Relaxed surfaces of GaAsTe (Pnma)

Miller indices refer to the conventional cell with roughly a = 7.3 Å, b = 4.0 Å, c = 11.4 Å. A slab's termination, or an adsorbate's site, needn't be the most stable one. Unless it was free, the lattice is the bulk crystal's, which may come from another functional.

A (001) slab (4 As, 4 Ga and 4 Te atoms), relaxed in r2SCAN+rVV10:
12
Lattice="3.9428 0 0 0 7.2611 0 0 0 23.6125" pbc="T T F"
Te 0.986 0.189 7.136
As 2.957 3.653 8.081
Ga 2.957 6.066 8.212
Ga 0.986 1.192 9.653
As 0.986 3.619 9.719
Te 2.957 7.065 10.736
Te 2.957 3.434 12.876
As 0.986 7.249 13.893
Ga 0.986 4.822 13.959
Ga 2.957 2.436 15.4
As 2.957 0.023 15.531
Te 0.986 3.819 16.477
